Relaxed surfaces of LaNiZn (P-62m)

Miller indices refer to the conventional cell with roughly a = 7.2 Å, c = 3.9 Å. A slab's termination, or an adsorbate's site, needn't be the most stable one. Unless it was free, the lattice is the bulk crystal's, which may come from another functional.

A (11-21) slab (9 La, 9 Ni and 9 Zn atoms), relaxed in RPBE with the first 9 atoms held:
27
Lattice="8.386 0 0 -1.3581 8.2753 0 0 0 22.5219" pbc="T T F"
Zn 3.45 4.063 10.526
Ni 5.138 6.05 10.642
La 1.35 1.589 11.099
Zn 6.698 0.27 11.377
Zn -0.818 6.654 11.377
La 6.488 3.536 11.767
La 2.439 6.975 11.767
Ni 4.193 1.646 11.995
Ni 0.945 4.404 11.995
Zn 1.516 1.785 8.016
Ni 3.131 3.687 8.156
La 6.51 7.665 8.495
Zn 5.593 4.386 8.717
Zn 3.422 6.23 8.717
La 4.581 1.325 9.036
La 0.565 4.735 9.036
Ni 7.432 2.062 9.245
Ni 0.831 7.667 9.245
Ni 0.035 0.041 13.295
Zn 5.325 6.27 13.295
La 3.281 3.863 13.709
Zn 2.485 0.564 13.986
Zn 0.154 2.543 13.986
Ni 6.237 3.841 14.383
Ni 2.78 6.777 14.383
La 5.824 0.837 14.454
La -0.117 5.883 14.454

A (11-21) slab (9 La, 9 Ni and 9 Zn atoms), relaxed in RPBE with the first 15 atoms held:
27
Lattice="8.386 0 0 -1.3581 8.2753 0 0 0 22.5219" pbc="T T F"
La 5.824 0.837 6.818
La -0.117 5.883 6.818
Ni 6.237 3.841 6.889
Ni 2.78 6.777 6.889
Zn 2.485 0.564 7.286
Zn 0.154 2.543 7.286
La 3.281 3.863 7.563
Ni 0.035 0.041 7.977
Zn 5.325 6.27 7.977
Ni 4.193 1.646 9.276
Ni 0.945 4.404 9.276
La 6.488 3.536 9.505
La 2.439 6.975 9.505
Zn 6.698 0.27 9.895
Zn -0.818 6.654 9.895
La 1.328 1.564 10.119
Zn 3.397 4 10.613
Ni 5.196 6.118 10.737
Ni 7.431 2.078 12.018
Ni 0.848 7.67 12.018
La 4.574 1.317 12.215
La 0.559 4.727 12.215
Zn 5.581 4.373 12.538
Zn 3.411 6.216 12.538
La 6.524 7.682 12.796
Ni 3.128 3.683 13.021
Zn 1.521 1.791 13.212

A (11-21) slab with N added as an adsorbate (9 La, 1 N, 9 Ni and 9 Zn atoms), relaxed in RPBE with the first 12 atoms held:
28
Lattice="8.386 0 0 -1.3581 8.2753 0 0 0 22.5219" pbc="T T F"
Zn 1.516 1.785 6.766
Ni 3.131 3.687 6.906
La 6.51 7.665 7.245
Zn 5.593 4.386 7.467
Zn 3.422 6.23 7.467
La 4.581 1.325 7.786
La 0.565 4.735 7.786
Ni 7.432 2.062 7.995
Ni 0.831 7.667 7.995
Zn 3.45 4.063 9.276
Ni 5.138 6.05 9.392
La 1.35 1.589 9.849
Zn 6.654 0.35 10.082
Zn -0.769 6.62 10.134
La 6.466 3.531 10.422
La 2.408 6.967 10.424
Ni 4.234 1.65 10.687
Ni 0.737 4.437 11.17
Zn 5.383 6.572 11.858
Ni 0.18 0.093 12.003
La 3.47 4.029 12.598
Zn 2.684 0.728 12.671
Zn 0.596 2.375 12.845
N 5.552 3.2 12.976
Ni 7.247 3.994 12.969
Ni 2.843 6.981 13.042
La 5.925 1.033 13.382
La -0.031 6.304 13.447

A (11-21) slab with N added as an adsorbate (9 La, 1 N, 9 Ni and 9 Zn atoms), relaxed in RPBE with the first 12 atoms held:
28
Lattice="8.386 0 0 -1.3581 8.2753 0 0 0 22.5219" pbc="T T F"
Zn 1.516 1.785 6.766
Ni 3.131 3.687 6.906
La 6.51 7.665 7.245
Zn 5.593 4.386 7.467
Zn 3.422 6.23 7.467
La 4.581 1.325 7.786
La 0.565 4.735 7.786
Ni 7.432 2.062 7.995
Ni 0.831 7.667 7.995
Zn 3.45 4.063 9.276
Ni 5.138 6.05 9.392
La 1.35 1.589 9.849
Zn -0.788 6.618 10.065
Zn 6.638 0.32 10.162
La 6.459 3.511 10.417
La 2.405 6.997 10.441
Ni 4.296 1.67 10.744
Ni 0.922 4.464 10.767
Zn 5.346 6.361 11.942
Ni 0.123 0.123 11.988
N 3.964 1.789 12.68
Zn 0.11 2.616 12.67
La 3.344 3.96 12.659
Zn 2.406 0.554 12.898
Ni 6.394 4.077 13.132
Ni 2.776 6.745 13.077
La -0.152 5.922 13.169
La 5.839 0.849 13.41

A (11-21) slab with N added as an adsorbate (9 La, 1 N, 9 Ni and 9 Zn atoms), relaxed in RPBE with the first 12 atoms held:
28
Lattice="8.386 0 0 -1.3581 8.2753 0 0 0 22.5219" pbc="T T F"
Zn 1.516 1.785 6.766
Ni 3.131 3.687 6.906
La 6.51 7.665 7.245
Zn 5.593 4.386 7.467
Zn 3.422 6.23 7.467
La 4.581 1.325 7.786
La 0.565 4.735 7.786
Ni 7.432 2.062 7.995
Ni 0.831 7.667 7.995
Zn 3.45 4.063 9.276
Ni 5.138 6.05 9.392
La 1.35 1.589 9.849
Zn 6.674 0.4 10.099
Zn -0.736 6.62 10.116
La 6.44 3.581 10.528
La 2.455 6.97 10.49
Ni 0.915 4.448 10.736
Ni 4.282 1.592 10.84
Zn 5.426 6.666 11.828
Ni 0.22 0.123 12.027
La 3.167 3.832 12.395
Zn 0.29 2.564 12.625
Zn 2.654 0.403 12.755
Ni 3.267 6.568 13.131
N 6.798 3.465 13.181
La 5.978 1.256 13.33
Ni 5.379 4.72 13.298
La -0.244 5.604 13.265

A (11-21) slab with N2 added as an adsorbate (9 La, 2 N, 9 Ni and 9 Zn atoms), relaxed in RPBE with the first 15 atoms held:
29
Lattice="8.386 0 0 -1.3581 8.2753 0 0 0 22.5219" pbc="T T F"
La 5.824 0.837 6.818
La -0.117 5.883 6.818
Ni 6.237 3.841 6.889
Ni 2.78 6.777 6.889
Zn 2.485 0.564 7.286
Zn 0.154 2.543 7.286
La 3.281 3.863 7.563
Ni 0.035 0.041 7.977
Zn 5.325 6.27 7.977
Ni 4.193 1.646 9.276
Ni 0.945 4.404 9.276
La 6.488 3.536 9.505
La 2.439 6.975 9.505
Zn 6.698 0.27 9.895
Zn -0.818 6.654 9.895
La 1.341 1.579 10.077
Zn 3.372 3.97 10.724
Ni 5.207 6.131 10.748
Ni 7.448 2.12 12.014
Ni 0.886 7.693 12.014
La 4.622 1.3 12.196
La 0.534 4.772 12.196
Zn 5.627 4.362 12.476
Zn 3.393 6.259 12.476
La 6.54 7.701 12.78
Zn 1.543 1.817 13.105
Ni 3.204 3.773 13.263
N 3.295 3.88 15.063
N 3.363 3.96 16.188

A (11-21) slab with N2 added as an adsorbate (9 La, 2 N, 9 Ni and 9 Zn atoms), relaxed in RPBE with the first 12 atoms held:
29
Lattice="8.386 0 0 -1.3581 8.2753 0 0 0 22.5219" pbc="T T F"
Zn 1.516 1.785 6.766
Ni 3.131 3.687 6.906
La 6.51 7.665 7.245
Zn 5.593 4.386 7.467
Zn 3.422 6.23 7.467
La 4.581 1.325 7.786
La 0.565 4.735 7.786
Ni 7.432 2.062 7.995
Ni 0.831 7.667 7.995
Zn 3.45 4.063 9.276
Ni 5.138 6.05 9.392
La 1.35 1.589 9.849
Zn 6.651 0.305 10.1
Zn -0.774 6.629 10.091
La 6.49 3.534 10.417
La 2.432 6.938 10.43
Ni 4.232 1.653 10.797
Ni 0.924 4.461 10.766
Ni 0.038 0.064 11.968
Zn 5.382 6.239 11.999
Zn 2.485 0.551 12.635
La 3.36 3.84 12.562
Zn 0.087 2.574 12.651
Ni 2.719 6.734 13.043
La 5.775 0.835 13.243
La -0.074 5.92 13.214
Ni 6.347 3.957 13.274
N 5.309 3.319 14.611
N 4.411 2.541 14.796

A (11-21) slab with N2 added as an adsorbate (9 La, 2 N, 9 Ni and 9 Zn atoms), relaxed in RPBE with the first 12 atoms held:
29
Lattice="8.386 0 0 -1.3581 8.2753 0 0 0 22.5219" pbc="T T F"
Zn 1.516 1.785 6.766
Ni 3.131 3.687 6.906
La 6.51 7.665 7.245
Zn 5.593 4.386 7.467
Zn 3.422 6.23 7.467
La 4.581 1.325 7.786
La 0.565 4.735 7.786
Ni 7.432 2.062 7.995
Ni 0.831 7.667 7.995
Zn 3.45 4.063 9.276
Ni 5.138 6.05 9.392
La 1.35 1.589 9.849
Zn 6.664 0.292 10.112
Zn -0.776 6.628 10.087
La 6.477 3.525 10.434
La 2.435 6.962 10.421
Ni 4.236 1.655 10.825
Ni 0.959 4.453 10.775
Ni 0.058 0.065 11.993
Zn 5.396 6.246 11.991
La 3.322 3.891 12.472
Zn 2.506 0.567 12.67
Zn 0.109 2.59 12.654
Ni 2.735 6.75 13.043
La -0.087 5.906 13.201
La 5.844 0.799 13.268
Ni 6.208 3.977 13.308
N 5.581 3.24 14.836
N 5.091 2.329 15.386
